Relaxed crystal structures

LiMgRh2B (P4/mbm), relaxed in PBE:
{"group": "P4/mbm", "cell": {"a": 9.319, "c": 2.975}, "sites": [["Mg", "4g", 0.1792, 0.6792, 0], ["Li", "2a", 0, 0, 0], ["Li", "2c", 0, 0.5, 0.5], ["Rh", "8j", 0.0589, 0.2272, 0.5], ["B", "4g", 0.358, 0.858, 0]]}

Li3Rh4SiB2 (P4/mbm), relaxed in PBE:
{"group": "P4/mbm", "cell": {"a": 9.281, "c": 2.861}, "sites": [["Li", "4g", 0.178, 0.678, 0], ["Si", "2a", 0, 0, 0], ["Li", "2c", 0, 0.5, 0.5], ["Rh", "8j", 0.0648, 0.2162, 0.5], ["B", "4g", 0.3527, 0.8527, 0]]}
